Relaxed point defects in TiSnO4 (Pbcn)

Each is one defect in a periodic cell, named by the atoms that it adds and removes. Nearby atoms may have rearranged, and its site needn't be the most stable one. Unless it was free, the lattice is the bulk crystal's, which may come from another functional.

Ti in place of one O atom (O63Sn16Ti17, charge +6), loosely relaxed in r2SCAN:
96
Lattice="0 0 -9.8978 9.0888 0 -4.9489 0 -11.8141 0" pbc="T T T"
Ti 8.701 -11.092 -13.656
O 5.623 -9.565 -12.833
O 5.798 -3.696 -12.76
O 5.785 -6.475 -12.742
O 5.615 -0.61 -12.729
O 7.993 -11.174 -11.978
O 7.948 -8.081 -11.97
O 7.972 -5.261 -12.04
O 8.082 -2.161 -11.986
Sn 6.89 -9.677 -11.198
Ti 6.935 -6.598 -11.194
Sn 9.063 -3.804 -11.15
Ti 4.509 -0.798 -11.168
Sn 4.588 -3.862 -11.099
Ti 9.058 -0.821 -11.077
O 5.845 -8.099 -10.483
O 5.712 -11.122 -10.304
O 1.259 -8.15 -10.341
O 5.774 -5.304 -10.27
O 1.035 -2.169 -10.285
O 5.519 -2.155 -10.272
O 1.202 -5.306 -10.22
O 1.136 -11.053 -10.147
O 8.054 -9.569 -9.475
O 3.367 -6.555 -9.507
O 7.909 -6.52 -9.529
O 3.323 -3.719 -9.455
O 7.835 -3.678 -9.495
O 7.974 -0.635 -9.501
O 3.5 -9.608 -9.408
O 3.478 -0.475 -9.377
Sn 4.719 -7.864 -8.892
Ti 4.995 -11.042 -8.671
Sn 0.035 -7.905 -8.687
Ti 6.839 -5.105 -8.657
Ti 8.941 -11.016 -8.614
Ti 2.297 -10.865 -8.595
Sn 9.067 -7.9 -8.622
Ti 2.323 -5.147 -8.634
Sn 2.276 -2.13 -8.64
Sn 6.811 -2.1 -8.648
O 1.119 -0.518 -7.872
O 1.148 -9.624 -7.765
O 5.552 -9.465 -7.849
O 1.351 -6.667 -7.767
O 5.736 -6.519 -7.808
O 1.267 -3.732 -7.819
O 5.789 -3.698 -7.829
O 5.712 -0.606 -7.737
O 7.909 -5.282 -7.055
O 8.033 -11.122 -6.96
O 3.407 -11.008 -7.042
O 7.85 -8.106 -6.97
O 3.352 -5.309 -7.004
O 3.527 -2.159 -7.006
O 8.08 -2.204 -6.989
Sn 6.786 -9.681 -6.15
Ti 6.821 -6.652 -6.186
Sn 4.537 -3.859 -6.182
Ti 4.527 -0.805 -6.1
Ti 2.12 -6.461 -6.029
Sn 2.155 -9.822 -5.804
O 1.283 -8.074 -5.389
O 5.735 -8.07 -5.397
O 1.025 -2.184 -5.375
O 5.534 -2.186 -5.355
O 5.591 -11.141 -5.35
O 5.746 -5.263 -5.323
O 1.139 -5.199 -5.252
O 1.007 -11.287 -5.249
O 3.339 -6.495 -4.581
O 7.906 -6.509 -4.587
O 7.91 -0.646 -4.604
O 3.444 -0.547 -4.568
O 3.563 -9.526 -4.452
O 8.028 -9.546 -4.477
O 3.294 -3.651 -4.512
O 7.844 -3.662 -4.532
Ti 6.827 -5.102 -3.751
Ti 4.633 -10.98 -3.679
Sn 4.585 -7.862 -3.683
Sn 6.766 -2.093 -3.69
Sn 2.263 -2.002 -3.701
Ti 2.339 -5.033 -3.597
O 1.037 -9.574 -3.041
O 1.218 -6.499 -2.835
O 1.261 -3.647 -2.848
O 1.07 -0.568 -2.806
O 3.492 -11.16 -2.069
O 3.372 -5.274 -2.058
O 3.349 -8.073 -2.028
O 3.509 -2.181 -2.016
Sn 2.259 -9.693 -1.449
Ti 0.009 -0.857 -1.286
Ti 2.232 -6.677 -1.228
Sn 0.012 -3.885 -1.203

Ti in place of one O atom (O63Sn16Ti17, charge +3, atomic moments summing to 0.9 μB), loosely relaxed in r2SCAN:
96
Lattice="0 0 -9.8978 9.0888 0 -4.9489 0 -11.8141 0" pbc="T T T"
Ti 8.98 -10.879 -13.757
Sn 6.837 -2.088 -13.594
O 5.543 -9.604 -12.818
O 5.721 -6.527 -12.764
O 5.788 -3.694 -12.797
O 5.602 -0.631 -12.832
O 7.966 -11.177 -12.069
O 7.831 -8.112 -11.987
O 7.876 -5.298 -12.009
O 8.068 -2.236 -11.963
Sn 6.804 -9.706 -11.154
Ti 6.79 -6.676 -11.163
Ti 4.587 -0.795 -11.157
Ti 2.269 -6.697 -11.119
Sn 4.536 -3.872 -11.126
Sn 9.081 -3.902 -11.135
Ti 8.705 -0.739 -11.083
O 5.598 -2.213 -10.356
O 1.074 -11.208 -10.263
O 5.642 -11.168 -10.312
O 1.23 -8.137 -10.323
O 5.78 -8.112 -10.33
O 1.182 -5.291 -10.285
O 5.718 -5.29 -10.281
O 7.877 -6.521 -9.55
O 3.526 -0.576 -9.592
O 3.503 -9.597 -9.494
O 8.105 -9.623 -9.526
O 3.337 -6.509 -9.536
O 7.845 -3.702 -9.493
O 3.248 -3.606 -9.477
O 7.942 -0.623 -9.448
Ti 4.518 -11.013 -8.76
Sn 2.067 -1.949 -8.825
Sn 0.008 -7.887 -8.667
Sn 4.521 -7.928 -8.686
Sn 9.083 -7.917 -8.683
Ti 6.791 -5.16 -8.675
Ti 2.261 -5.04 -8.693
Sn 6.776 -2.132 -8.666
O 0.988 -9.635 -7.873
O 5.506 -9.612 -7.868
O 5.748 -3.719 -7.851
O 1.194 -6.512 -7.801
O 5.72 -6.529 -7.81
O 1.194 -3.754 -7.842
O 5.654 -0.623 -7.834
O 3.345 -11.258 -7.06
O 8.017 -11.155 -7.06
O 3.341 -5.263 -7.066
O 7.869 -5.308 -7.079
O 3.287 -8.093 -7.031
O 7.828 -8.106 -7.046
O 8.014 -2.213 -7.019
O 3.587 -2.171 -6.857
Sn 6.778 -9.701 -6.277
Ti 2.241 -0.883 -6.328
Sn 2.249 -9.649 -6.214
Ti 6.79 -6.683 -6.189
Ti 2.262 -6.63 -6.23
Sn 4.532 -3.894 -6.163
Sn 9.045 -3.914 -6.224
Ti 4.92 -0.803 -6.166
Ti 9.037 -0.815 -6.245
O 1.089 -11.255 -5.457
O 1.226 -8.083 -5.388
O 5.767 -8.113 -5.393
O 5.69 -2.26 -5.382
O 1.052 -2.14 -5.406
O 5.68 -11.153 -5.332
O 1.194 -5.279 -5.323
O 5.732 -5.291 -5.327
O 3.412 -0.69 -4.673
O 3.509 -9.624 -4.572
O 8.012 -9.548 -4.586
O 3.346 -6.521 -4.596
O 7.881 -6.519 -4.599
O 3.296 -3.687 -4.504
O 7.859 -3.708 -4.528
O 8.108 -0.677 -4.517
Ti 0.021 -10.977 -3.682
Ti 4.519 -10.995 -3.688
Sn 4.521 -7.94 -3.732
Ti 2.284 -5.161 -3.706
Ti 6.806 -5.124 -3.716
Sn 2.27 -2.114 -3.574
O 1.036 -9.594 -2.926
O 1.192 -6.526 -2.851
O 1.195 -3.727 -2.933
O 1.065 -0.61 -2.894
O 3.45 -11.206 -2.14
O 3.284 -8.129 -2.068
O 3.339 -5.28 -2.098
O 3.536 -2.219 -2.015
Sn 2.267 -9.764 -1.251
O 1.013 -2.248 -0.631

Ti in place of one O atom (O63Sn16Ti17, charge +1, atomic moments summing to 0.9 μB), loosely relaxed in r2SCAN:
96
Lattice="0 0 -9.8978 9.0888 0 -4.9489 0 -11.8141 0" pbc="T T T"
Ti 8.668 -11.042 -13.679
Ti 6.872 -5.171 -13.608
Sn 6.767 -2.117 -13.581
O 5.544 -9.592 -12.796
O 5.789 -3.725 -12.77
O 5.74 -6.512 -12.736
O 5.597 -0.625 -12.746
O 7.891 -5.283 -11.977
O 8.061 -2.188 -11.954
O 8.01 -11.096 -11.946
O 7.804 -8.102 -11.882
Ti 4.498 -0.788 -11.179
Sn 6.769 -9.692 -11.118
Ti 6.811 -6.672 -11.131
Sn 4.539 -3.868 -11.129
Sn 9.08 -3.858 -11.138
Ti 9.077 -0.79 -11.087
O 1.226 -8.102 -10.496
O 5.636 -11.184 -10.321
O 5.724 -8.101 -10.297
O 1.184 -5.267 -10.273
O 1.021 -2.181 -10.307
O 5.506 -2.174 -10.295
O 1.066 -11.067 -10.187
O 5.713 -5.278 -10.242
O 8.027 -9.593 -9.459
O 3.31 -6.531 -9.525
O 7.872 -6.512 -9.516
O 3.292 -3.691 -9.487
O 7.837 -3.713 -9.489
O 7.965 -0.64 -9.52
O 3.373 -0.515 -9.462
O 3.415 -9.617 -9.439
Ti 9.007 -11.025 -8.664
Sn 4.516 -7.909 -8.653
Sn 2.27 -2.11 -8.655
Sn 6.837 -2.123 -8.683
Ti 4.85 -11.128 -8.639
Sn 0.144 -8.08 -8.599
Sn 9.056 -7.908 -8.647
Ti 6.78 -5.155 -8.637
Ti 2.257 -5.137 -8.643
Ti 2.151 -10.805 -8.496
O 5.575 -9.578 -7.892
O 5.743 -6.526 -7.78
O 1.186 -6.437 -7.76
O 1.219 -3.679 -7.85
O 5.8 -3.7 -7.828
O 5.742 -0.674 -7.776
O 1.086 -0.558 -7.837
O 3.574 -11.295 -7.156
O 3.364 -5.225 -7.062
O 8.014 -11.175 -6.99
O 7.825 -8.124 -7.007
O 3.318 -8.003 -6.999
O 7.901 -5.287 -7.035
O 3.533 -2.219 -7.012
O 8.08 -2.213 -7.002
Sn 6.753 -9.73 -6.225
Ti 2.299 -6.642 -6.183
Sn 4.563 -3.872 -6.16
Ti 4.524 -0.824 -6.159
Ti 9.086 -0.81 -6.226
Ti 6.86 -6.684 -6.145
Sn 2.151 -9.688 -6.046
O 5.74 -8.097 -5.409
O 1.014 -2.198 -5.38
O 5.567 -2.234 -5.359
O 5.582 -11.179 -5.35
O 1.2 -7.994 -5.338
O 5.766 -5.296 -5.307
O 1.207 -5.216 -5.312
O 1.031 -11.299 -5.221
O 3.364 -6.471 -4.571
O 7.931 -0.712 -4.597
O 3.45 -0.607 -4.58
O 3.494 -9.576 -4.493
O 7.845 -9.613 -4.54
O 7.916 -6.603 -4.531
O 3.307 -3.651 -4.515
O 7.849 -3.713 -4.515
Ti 4.552 -10.993 -3.738
Sn 4.553 -7.906 -3.732
Ti 2.265 -5.085 -3.717
Sn 2.259 -2.032 -3.715
O 1.004 -9.584 -2.996
O 1.18 -6.483 -2.869
O 1.242 -3.655 -2.887
O 1.075 -0.608 -2.813
O 3.444 -11.181 -2.099
O 3.33 -8.072 -2.091
O 3.345 -5.258 -2.108
O 3.501 -2.194 -2.043
Sn 2.263 -9.685 -1.416
Ti 2.242 -6.645 -1.256
Sn 0.003 -3.856 -1.231

Ti in place of one O atom (O63Sn16Ti17, charge +5, atomic moments summing to 0.7 μB), loosely relaxed in r2SCAN:
96
Lattice="0 0 -9.8978 9.0888 0 -4.9489 0 -11.8141 0" pbc="T T T"
Ti 8.678 -11.087 -13.619
O 5.598 -9.561 -12.81
O 5.802 -3.699 -12.757
O 5.77 -6.485 -12.728
O 5.61 -0.613 -12.735
O 7.965 -11.15 -11.954
O 7.949 -5.28 -12.012
O 8.078 -2.153 -11.975
O 7.911 -8.085 -11.948
Sn 9.055 -3.813 -11.154
Ti 4.507 -0.802 -11.162
Sn 6.831 -9.652 -11.147
Ti 6.867 -6.622 -11.145
Sn 4.58 -3.858 -11.103
Ti 9.068 -0.808 -11.07
O 5.693 -11.146 -10.308
O 1.28 -8.142 -10.323
O 5.791 -8.076 -10.347
O 5.778 -5.269 -10.259
O 1.028 -2.168 -10.285
O 5.532 -2.156 -10.284
O 1.109 -11.066 -10.168
O 1.187 -5.292 -10.237
O 3.385 -6.455 -9.583
O 3.49 -9.709 -9.457
O 8.064 -9.564 -9.473
O 7.921 -6.5 -9.526
O 3.319 -3.704 -9.463
O 7.856 -3.662 -9.487
O 7.986 -0.62 -9.498
O 3.445 -0.544 -9.398
Ti 4.991 -11.033 -8.652
Sn 0.028 -7.915 -8.663
Sn 4.598 -7.85 -8.714
Ti 2.323 -5.151 -8.663
Sn 6.82 -2.092 -8.654
Ti 8.967 -11.001 -8.623
Ti 2.288 -10.922 -8.649
Sn 9.068 -7.894 -8.632
Ti 6.853 -5.1 -8.644
Sn 2.27 -2.144 -8.633
O 5.666 -9.541 -7.865
O 1.097 -0.529 -7.868
O 1.139 -9.646 -7.796
O 1.355 -6.663 -7.79
O 5.788 -6.473 -7.785
O 1.251 -3.728 -7.824
O 5.799 -3.685 -7.826
O 5.703 -0.63 -7.74
O 3.43 -11.026 -7.088
O 8.048 -11.128 -6.966
O 7.875 -8.1 -6.959
O 3.36 -5.302 -7.028
O 7.93 -5.264 -7.042
O 3.523 -2.173 -6.993
O 8.08 -2.191 -6.988
Ti 6.841 -6.645 -6.187
Sn 4.549 -3.87 -6.181
Sn 6.81 -9.688 -6.15
Ti 2.15 -6.479 -6.059
Ti 4.541 -0.817 -6.11
Sn 2.189 -9.788 -5.881
O 1.274 -8.07 -5.398
O 5.75 -8.077 -5.402
O 1.026 -2.177 -5.382
O 5.543 -2.192 -5.352
O 1.026 -11.248 -5.276
O 5.596 -11.144 -5.348
O 5.756 -5.266 -5.308
O 1.16 -5.207 -5.285
O 3.348 -6.498 -4.595
O 7.915 -6.514 -4.564
O 3.447 -0.553 -4.581
O 7.912 -0.642 -4.595
O 3.553 -9.533 -4.462
O 8.023 -9.545 -4.468
O 3.296 -3.653 -4.523
O 7.847 -3.665 -4.517
Ti 4.623 -10.988 -3.686
Sn 4.583 -7.866 -3.698
Ti 6.842 -5.117 -3.728
Sn 6.769 -2.095 -3.685
Sn 2.271 -2.007 -3.709
Ti 2.327 -5.039 -3.61
O 1.035 -9.564 -3.024
O 1.218 -6.489 -2.854
O 1.261 -3.641 -2.861
O 1.077 -0.571 -2.818
O 3.481 -11.172 -2.083
O 3.373 -5.259 -2.084
O 3.338 -8.067 -2.048
O 3.512 -2.186 -2.029
Sn 2.269 -9.69 -1.446
Ti 0.016 -0.839 -1.287
Ti 2.238 -6.666 -1.227
Sn 0.012 -3.861 -1.203

Sn in place of one O atom (O63Sn17Ti16, charge +2), loosely relaxed in r2SCAN:
96
Lattice="0 0 -9.8978 9.0888 0 -4.9489 0 -11.8141 0" pbc="T T T"
Ti 8.855 -11.111 -13.769
O 5.685 -9.577 -12.798
O 5.781 -3.722 -12.807
O 5.789 -6.482 -12.736
O 5.698 -0.634 -12.734
O 8.147 -11.059 -11.999
O 7.913 -8.089 -11.957
O 7.924 -5.27 -12.019
O 8.057 -2.232 -11.996
Sn 6.866 -9.711 -11.152
Ti 6.89 -6.654 -11.157
Ti 9.078 -0.834 -11.201
Sn 4.54 -3.88 -11.147
Ti 4.505 -0.833 -11.149
O 1.227 -8.137 -10.468
O 5.816 -8.106 -10.37
O 5.647 -11.152 -10.349
O 1.049 -11.134 -10.278
O 1.199 -5.287 -10.283
O 5.748 -5.294 -10.284
O 1.026 -2.202 -10.318
O 5.557 -2.237 -10.344
O 3.353 -6.508 -9.551
O 7.868 -0.672 -9.57
O 3.5 -0.62 -9.557
O 8.082 -9.596 -9.476
O 7.883 -6.503 -9.524
O 3.291 -3.668 -9.505
O 7.851 -3.712 -9.494
O 3.434 -9.611 -9.425
Sn -0.001 -7.922 -8.755
Ti 8.799 -11.156 -8.658
Ti 4.771 -11.125 -8.694
Sn 4.613 -7.894 -8.748
Ti 2.277 -5.089 -8.668
Ti 6.81 -5.108 -8.682
Sn 6.788 -2.134 -8.673
Sn 2.284 -2.021 -8.669
Sn 9.029 -7.87 -8.577
O 5.598 -9.577 -7.92
O 1.253 -3.658 -7.873
O 5.768 -3.715 -7.85
Sn 2.125 -9.728 -7.786
O 1.191 -6.487 -7.813
O 5.749 -6.516 -7.808
O 5.699 -0.648 -7.803
O 1.071 -0.545 -7.841
O 3.543 -11.251 -7.217
O 3.276 -8.051 -7.169
O 7.893 -5.291 -7.067
O 3.358 -5.245 -7.065
O 7.99 -11.167 -6.983
O 7.834 -8.122 -6.972
O 3.514 -2.184 -7.014
O 8.06 -2.23 -7.012
Sn 6.747 -9.712 -6.204
Ti 2.303 -6.671 -6.218
Ti 6.772 -6.64 -6.191
Sn 0.021 -3.862 -6.208
Sn 4.533 -3.831 -6.185
Ti 4.473 -0.742 -6.194
O 5.771 -8.076 -5.383
O 1.007 -2.226 -5.402
O 5.539 -2.192 -5.386
O 5.624 -11.171 -5.35
O 1.166 -7.914 -5.277
O 5.738 -5.264 -5.328
O 1.227 -5.241 -5.345
O 0.962 -11.508 -5.109
Sn 1.977 -9.794 -5.135
O 3.372 -6.523 -4.594
O 7.896 -6.509 -4.601
O 7.853 -3.697 -4.561
O 7.948 -0.675 -4.596
O 3.459 -0.534 -4.58
O 7.992 -9.591 -4.537
O 3.3 -3.653 -4.535
O 3.711 -9.541 -4.309
Sn 2.268 -2.016 -3.756
Ti 4.735 -11.042 -3.655
Sn 4.616 -7.868 -3.653
Ti 2.277 -5.098 -3.745
Ti 6.852 -5.103 -3.732
Sn 6.767 -2.118 -3.737
O 1.113 -9.63 -3.129
O 1.263 -3.668 -2.908
O 1.199 -6.48 -2.847
O 1.047 -0.639 -2.82
O 3.502 -11.196 -2.119
O 3.374 -5.29 -2.135
O 3.526 -2.202 -2.099
O 3.343 -8.112 -2.027
Sn 2.276 -9.777 -1.351
Ti 2.295 -6.661 -1.258
Sn 0.017 -3.886 -1.268
Ti 0.044 -0.86 -1.29

Sn in place of one O atom (O63Sn17Ti16, charge +4), loosely relaxed in r2SCAN:
96
Lattice="0 0 -9.8978 9.0888 0 -4.9489 0 -11.8141 0" pbc="T T T"
Ti 8.81 -11.17 -13.724
Sn 8.918 -7.802 -13.705
O 5.669 -9.574 -12.775
O 5.751 -3.694 -12.787
O 5.778 -6.487 -12.738
O 5.695 -0.647 -12.698
O 8.073 -11.102 -12.012
O 7.916 -8.093 -11.956
O 7.91 -5.262 -12.036
O 8.066 -2.213 -11.966
Sn 6.861 -9.709 -11.129
Ti 2.31 -6.676 -11.127
Ti 6.873 -6.627 -11.137
Sn 4.532 -3.882 -11.116
Ti 4.501 -0.842 -11.095
O 5.824 -8.091 -10.366
O 5.67 -11.172 -10.27
O 1.186 -5.312 -10.269
O 5.759 -5.283 -10.28
O 1.027 -2.193 -10.322
O 5.556 -2.225 -10.302
O 1.099 -11.103 -10.24
O 1.317 -8.221 -10.196
O 3.561 -9.61 -9.576
O 8.037 -9.58 -9.454
O 3.366 -6.516 -9.524
O 7.911 -6.507 -9.526
O 3.278 -3.686 -9.477
O 7.864 -3.684 -9.488
O 3.501 -0.58 -9.47
O 7.966 -0.632 -9.545
Ti 4.776 -11.088 -8.665
Ti 8.921 -11.057 -8.667
Sn 4.643 -7.888 -8.725
Ti 2.257 -5.106 -8.665
Ti 6.846 -5.073 -8.673
Sn 6.813 -2.077 -8.664
Sn 2.27 -2.029 -8.661
Sn 9.075 -7.924 -8.646
Sn 2.035 -9.693 -8.321
O 5.592 -9.561 -7.885
O 1.02 -0.585 -7.863
O 1.173 -6.565 -7.824
O 5.731 -6.48 -7.814
O 1.262 -3.68 -7.841
O 5.78 -3.682 -7.845
O 5.662 -0.611 -7.753
O 3.181 -8.261 -7.163
O 3.363 -11.011 -7.062
O 3.332 -5.328 -7.056
O 7.887 -5.271 -7.068
O 8.023 -11.155 -7.008
O 7.854 -8.094 -6.977
O 3.507 -2.157 -7.002
O 8.087 -2.204 -7.021
Sn 6.802 -9.703 -6.198
Ti 2.246 -6.705 -6.209
Ti 6.758 -6.641 -6.227
Sn 0.014 -3.87 -6.198
Sn 4.501 -3.859 -6.216
Ti 0.015 -0.832 -6.22
Ti 4.514 -0.794 -6.119
Sn 2.36 -9.878 -5.587
O 1.25 -8.186 -5.383
O 5.777 -8.086 -5.375
O 1.029 -2.202 -5.388
O 5.515 -2.185 -5.357
O 1.02 -11.264 -5.283
O 5.603 -11.136 -5.343
O 1.184 -5.338 -5.344
O 5.695 -5.259 -5.335
O 7.856 -6.406 -4.652
O 3.332 -6.574 -4.605
O 3.269 -3.694 -4.552
O 7.827 -3.675 -4.556
O 7.912 -0.673 -4.648
O 3.458 -0.531 -4.563
O 8.042 -9.566 -4.497
O 3.648 -9.56 -4.23
Sn 4.608 -7.874 -3.657
Ti 2.261 -5.133 -3.725
Ti 6.772 -5.068 -3.734
Sn 6.79 -2.112 -3.701
Sn 2.285 -2.04 -3.728
Ti 4.762 -11.057 -3.614
O 1.042 -9.609 -3.051
O 1.263 -3.696 -2.901
O 1.089 -0.595 -2.86
O 1.203 -6.543 -2.829
O 3.53 -11.232 -2.1
O 3.358 -5.313 -2.109
O 3.52 -2.209 -2.053
O 3.325 -8.105 -2.018
Sn 2.276 -9.795 -1.485
Ti 0.065 -0.837 -1.32
Sn 0.009 -3.881 -1.244

Sn in place of one O atom (O63Sn17Ti16, charge +6), loosely relaxed in r2SCAN:
96
Lattice="0 0 -9.8978 9.0888 0 -4.9489 0 -11.8141 0" pbc="T T T"
Ti 8.644 -11.085 -13.658
O 5.624 -9.563 -12.828
O 5.796 -3.705 -12.765
O 5.785 -6.47 -12.743
O 5.621 -0.617 -12.736
O 7.966 -11.189 -11.98
O 7.944 -8.069 -11.972
O 7.972 -5.261 -12.04
O 8.071 -2.166 -11.982
Sn 6.893 -9.661 -11.2
Ti 6.933 -6.598 -11.19
Ti 4.522 -0.816 -11.184
Sn 4.593 -3.867 -11.099
Sn 9.055 -3.805 -11.149
Ti 9.052 -0.828 -11.069
O 5.85 -8.09 -10.489
O 5.741 -11.141 -10.316
O 1.268 -8.154 -10.334
O 5.773 -5.303 -10.269
O 1.039 -2.169 -10.29
O 5.529 -2.163 -10.276
O 1.086 -11.026 -10.214
O 1.201 -5.303 -10.219
O 3.57 -9.58 -9.485
O 8.058 -9.568 -9.483
O 3.37 -6.551 -9.509
O 7.91 -6.512 -9.526
O 3.333 -3.735 -9.457
O 7.835 -3.683 -9.489
O 7.967 -0.64 -9.496
O 3.51 -0.532 -9.373
Sn 4.731 -7.862 -8.915
Ti 5.044 -11.028 -8.686
Sn 0.047 -7.911 -8.675
Ti 6.835 -5.107 -8.657
Ti 8.936 -11.019 -8.622
Sn 2.302 -10.89 -8.599
Sn 9.059 -7.894 -8.617
Ti 2.326 -5.161 -8.63
Sn 2.281 -2.181 -8.639
Sn 6.808 -2.108 -8.643
O 5.598 -9.459 -7.873
O 1.08 -0.577 -7.886
O 1.352 -6.656 -7.762
O 5.734 -6.526 -7.806
O 1.259 -3.749 -7.814
O 5.785 -3.699 -7.824
O 1.093 -9.576 -7.695
O 5.716 -0.601 -7.732
O 7.906 -5.283 -7.053
O 8.026 -11.12 -6.972
O 3.449 -10.942 -6.957
O 7.859 -8.104 -6.962
O 3.356 -5.307 -7
O 8.08 -2.205 -6.99
O 3.524 -2.15 -6.997
Sn 6.785 -9.674 -6.156
Ti 6.822 -6.654 -6.183
Sn 4.538 -3.856 -6.177
Ti 4.52 -0.793 -6.091
Ti 2.122 -6.454 -6.024
Sn 2.134 -9.799 -5.764
O 5.719 -8.072 -5.408
O 1.275 -8.047 -5.363
O 1.02 -2.19 -5.374
O 5.532 -2.182 -5.356
O 1.001 -11.291 -5.263
O 5.601 -11.136 -5.337
O 5.748 -5.264 -5.323
O 1.14 -5.192 -5.248
O 3.342 -6.487 -4.578
O 7.908 -6.52 -4.584
O 7.895 -0.65 -4.618
O 3.446 -0.549 -4.556
O 7.997 -9.537 -4.469
O 3.294 -3.65 -4.51
O 7.849 -3.664 -4.535
O 3.55 -9.523 -4.415
Ti 6.834 -5.106 -3.752
Ti 4.635 -10.976 -3.676
Sn 4.589 -7.856 -3.684
Sn 6.764 -2.106 -3.693
Sn 2.264 -2.005 -3.704
Ti 2.341 -5.035 -3.588
O 1.041 -9.573 -3.064
O 1.211 -6.491 -2.829
O 1.261 -3.644 -2.849
O 1.071 -0.569 -2.818
O 3.499 -11.171 -2.059
O 3.373 -5.273 -2.053
O 3.349 -8.052 -2.041
O 3.512 -2.191 -2.019
Sn 2.271 -9.675 -1.487
Ti 0.019 -0.856 -1.295
Ti 2.227 -6.675 -1.224
Sn 0.012 -3.884 -1.208

Sn in place of one O atom (O63Sn17Ti16, charge +3, atomic moments summing to 0.8 μB), loosely relaxed in r2SCAN:
96
Lattice="0 0 -9.8978 9.0888 0 -4.9489 0 -11.8141 0" pbc="T T T"
Ti 8.87 -11.133 -13.755
Sn 9.034 -7.866 -13.715
O 5.682 -9.574 -12.796
O 5.77 -3.707 -12.81
O 5.786 -6.476 -12.739
O 5.701 -0.636 -12.724
O 8.13 -11.078 -12.007
O 7.922 -8.088 -11.973
O 7.922 -5.268 -12.032
O 8.056 -2.233 -12.001
Sn 6.877 -9.711 -11.154
Ti 6.883 -6.643 -11.157
Sn 4.534 -3.878 -11.15
Ti 9.075 -0.847 -11.214
Ti 4.498 -0.833 -11.138
O 1.251 -8.152 -10.376
O 5.823 -8.106 -10.378
O 5.655 -11.151 -10.335
O 1.064 -11.142 -10.269
O 1.193 -5.299 -10.282
O 5.749 -5.29 -10.294
O 1.032 -2.206 -10.327
O 5.551 -2.233 -10.338
O 3.364 -6.505 -9.553
O 7.886 -0.671 -9.57
O 8.076 -9.593 -9.466
O 7.883 -6.497 -9.531
O 3.289 -3.679 -9.505
O 7.85 -3.705 -9.498
O 3.507 -0.605 -9.537
O 3.455 -9.614 -9.435
Ti 8.795 -11.155 -8.657
Ti 4.798 -11.112 -8.685
Sn 4.621 -7.896 -8.749
Ti 2.269 -5.097 -8.677
Ti 6.812 -5.093 -8.686
Sn 6.785 -2.124 -8.673
Sn 2.289 -2.03 -8.674
Sn 9.01 -7.87 -8.581
O 5.612 -9.57 -7.906
O 1.258 -3.67 -7.868
O 5.761 -3.709 -7.854
Sn 2.155 -9.768 -7.816
O 1.197 -6.531 -7.828
O 5.743 -6.51 -7.817
O 1.064 -0.574 -7.849
O 5.696 -0.641 -7.792
O 3.53 -11.2 -7.171
O 3.276 -8.107 -7.155
O 3.351 -5.271 -7.063
O 7.886 -5.287 -7.077
O 8.004 -11.148 -6.986
O 7.843 -8.113 -6.956
O 3.51 -2.174 -7.013
O 8.063 -2.223 -7.017
Sn 6.766 -9.706 -6.183
Ti 2.312 -6.677 -6.221
Ti 6.751 -6.628 -6.203
Sn 0.021 -3.868 -6.208
Sn 4.519 -3.827 -6.194
Ti 4.472 -0.741 -6.176
O 5.792 -8.072 -5.367
O 1.214 -5.277 -5.353
O 1.007 -2.219 -5.401
O 5.523 -2.187 -5.381
O 5.642 -11.177 -5.34
O 1.148 -7.967 -5.303
O 5.716 -5.258 -5.332
O 0.969 -11.447 -5.173
Sn 1.98 -9.779 -5.086
O 3.354 -6.552 -4.597
O 7.882 -6.459 -4.625
O 7.843 -3.685 -4.566
O 7.948 -0.67 -4.613
O 3.455 -0.524 -4.573
O 8.041 -9.573 -4.51
O 3.281 -3.667 -4.543
O 3.75 -9.539 -4.365
Sn 2.267 -2.021 -3.754
Ti 2.259 -5.107 -3.741
Ti 6.828 -5.081 -3.735
Sn 6.768 -2.106 -3.743
Ti 4.756 -11.052 -3.643
Sn 4.622 -7.866 -3.647
O 1.124 -9.626 -3.119
O 1.255 -3.678 -2.91
O 1.194 -6.501 -2.839
O 1.043 -0.623 -2.845
O 3.508 -11.189 -2.123
O 3.366 -5.298 -2.136
O 3.517 -2.198 -2.093
O 3.326 -8.124 -2.034
Sn 2.274 -9.785 -1.339
Ti 2.302 -6.669 -1.253
Sn 0.007 -3.89 -1.265
Ti 0.051 -0.866 -1.295
